Relaxed surfaces of InPO4 (Cmcm)

Miller indices refer to the conventional cell with roughly a = 5.3 Å, b = 7.9 Å, c = 6.8 Å. A slab's termination, or an adsorbate's site, needn't be the most stable one. Unless it was free, the lattice is the bulk crystal's, which may come from another functional.

A (010) slab (12 In, 48 O and 12 P atoms), relaxed in r2SCAN+rVV10:
72
Lattice="6.7765 0 0 0 10.6611 0 0 0 26.2764" pbc="T T F"
O 5.282 1.396 7.327
O 4.721 3.876 7.313
O 4.674 6.727 7.327
O 5.236 9.207 7.313
P 4.995 2.639 8.137
P 4.961 7.97 8.137
In 5.562 5.308 8.56
In 4.394 10.638 8.56
O 0.882 5.309 8.717
O 2.298 10.64 8.717
O 3.819 2.195 9.089
O 6.144 3.088 9.114
O 6.137 7.525 9.089
O 3.812 8.419 9.114
O 3.353 5.286 9.507
O 6.604 10.617 9.507
P 1.883 5.311 9.855
P 1.297 10.642 9.855
O 1.561 1.264 10.75
O 1.604 4.043 10.77
O 1.619 6.594 10.75
O 1.575 9.374 10.77
In 3.277 2.713 11.045
In 6.679 8.043 11.045
In 6.683 2.602 11.086
In 3.273 7.932 11.086
O 4.933 1.253 11.398
O 5.03 4.054 11.402
O 5.023 6.583 11.398
O 4.926 9.385 11.402
P 5.005 5.32 12.333
P 4.951 10.651 12.333
O 2.887 2.648 13.079
O 0.312 2.653 13.128
O 3.7 5.317 13.101
O 6.275 5.323 13.149
O 0.293 7.978 13.079
O 2.868 7.984 13.128
O 6.256 10.648 13.101
O 3.681 10.654 13.149
P 1.617 2.651 13.895
P 1.563 7.981 13.895
O 1.634 1.387 14.83
O 1.642 3.916 14.827
O 1.545 6.718 14.83
O 1.538 9.247 14.827
In 6.661 0.039 15.142
In 3.295 5.369 15.142
In 6.665 5.258 15.184
In 3.291 10.588 15.184
O 5.007 1.377 15.478
O 4.993 3.927 15.459
O 4.949 6.707 15.478
O 4.964 9.258 15.459
P 5.271 2.66 16.374
P 4.685 7.99 16.374
O 6.741 2.684 16.722
O 3.215 8.015 16.722
O 2.749 0.445 17.14
O 2.756 4.882 17.114
O 0.43 5.776 17.14
O 0.424 10.213 17.114
O 4.27 2.661 17.511
O 5.686 7.992 17.511
In 2.173 2.663 17.668
In 1.006 7.994 17.668
P 1.573 0.001 18.092
P 1.607 5.332 18.092
O 1.286 1.244 18.901
O 1.332 4.094 18.915
O 1.894 6.575 18.901
O 1.847 9.425 18.915

A (010) slab (20 In, 80 O and 20 P atoms), relaxed in r2SCAN+rVV10 with the first 48 atoms held:
120
Lattice="6.7765 0 0 0 10.6611 0 0 0 34.234" pbc="T T F"
O 0.401 2.665 13.189
O 2.987 2.665 13.189
O 0.401 7.996 13.189
O 2.987 7.996 13.189
P 1.694 2.665 13.977
P 1.694 7.996 13.977
O 1.694 1.39 14.889
O 1.694 3.94 14.889
O 1.694 6.721 14.889
O 1.694 9.271 14.889
In 0 0 15.128
In 3.388 0 15.128
In 0 5.331 15.128
In 3.388 5.331 15.128
O 5.082 1.39 15.366
O 5.082 3.94 15.366
O 5.082 6.721 15.366
O 5.082 9.271 15.366
P 5.082 2.665 16.278
P 5.082 7.996 16.278
O 3.79 2.665 17.066
O 6.375 2.665 17.066
O 3.79 7.996 17.066
O 6.375 7.996 17.066
O 0.401 0 17.168
O 2.987 0 17.168
O 0.401 5.331 17.168
O 2.987 5.331 17.168
P 1.694 0 17.956
P 1.694 5.331 17.956
O 1.694 1.275 18.868
O 1.694 4.056 18.868
O 1.694 6.605 18.868
O 1.694 9.386 18.868
In 0 2.665 19.106
In 3.388 2.665 19.106
In 0 7.996 19.106
In 3.388 7.996 19.106
O 5.082 1.275 19.344
O 5.082 4.056 19.344
O 5.082 6.605 19.344
O 5.082 9.386 19.344
P 5.082 0 20.257
P 5.082 5.331 20.257
O 3.79 0 21.045
O 6.375 0 21.045
O 3.79 5.331 21.045
O 6.375 5.331 21.045
O 5.355 1.426 7.379
O 4.808 3.907 7.373
O 4.81 6.757 7.372
O 5.357 9.238 7.379
P 5.08 2.668 8.196
P 5.081 7.996 8.196
In 4.51 0.002 8.623
In 5.665 5.332 8.611
O 2.418 0.002 8.799
O 0.979 5.333 8.789
O 3.909 2.238 9.154
O 6.253 3.103 9.153
O 6.252 7.561 9.155
O 3.908 8.427 9.153
O 6.72 0.003 9.558
O 3.45 5.333 9.559
P 1.406 0.002 9.923
P 1.987 5.333 9.919
O 1.67 1.277 10.834
O 1.718 4.058 10.83
O 1.718 6.607 10.83
O 1.669 9.388 10.834
In 0.017 2.627 11.129
In 3.371 2.71 11.13
In 0.017 8.038 11.13
In 3.371 7.955 11.13
O 5.045 1.272 11.406
O 5.12 4.061 11.408
O 5.119 6.604 11.41
O 5.044 9.393 11.404
P 5.063 0.001 12.325
P 5.102 5.332 12.326
O 3.77 0 13.105
O 6.365 0 13.093
O 3.799 5.33 13.094
O 6.395 5.331 13.106
O 0.382 2.665 21.129
O 2.976 2.665 21.141
O 0.411 7.996 21.14
O 3.006 7.995 21.128
P 1.675 2.664 21.909
P 1.713 7.994 21.907
O 1.657 1.393 22.828
O 1.656 3.933 22.83
O 1.731 6.722 22.824
O 1.732 9.265 22.826
In 3.405 0.038 23.105
In 3.405 5.289 23.104
In 6.759 5.371 23.104
In 6.76 10.616 23.104
O 5.058 1.388 23.4
O 5.057 3.939 23.4
O 5.106 6.719 23.404
O 5.107 9.269 23.404
P 4.794 2.663 24.311
P 5.375 7.994 24.315
O 3.331 2.662 24.676
O 0.062 7.993 24.675
O 0.521 0.428 25.08
O 0.52 4.9 25.081
O 2.864 5.765 25.079
O 2.864 10.223 25.081
O 5.807 2.663 25.435
O 4.367 7.994 25.445
In 1.122 2.664 25.611
In 2.277 7.994 25.623
P 1.693 5.33 26.038
P 1.692 10.658 26.038
O 1.967 1.239 26.855
O 1.969 4.088 26.855
O 1.422 6.569 26.861
O 1.42 9.419 26.861
